Relaxed crystal structures

Dy2V2O7 (Fd-3m), relaxed in HSE06:
{"group": "Fd-3m", "origin": 2, "cell": {"a": 9.967}, "sites": [["Dy", "16c", 0, 0, 0], ["V", "16d", 0.5, 0.5, 0.5], ["O", "8a", 0.125, 0.125, 0.125], ["O", "48f", 0.4208, 0.125, 0.125]]}
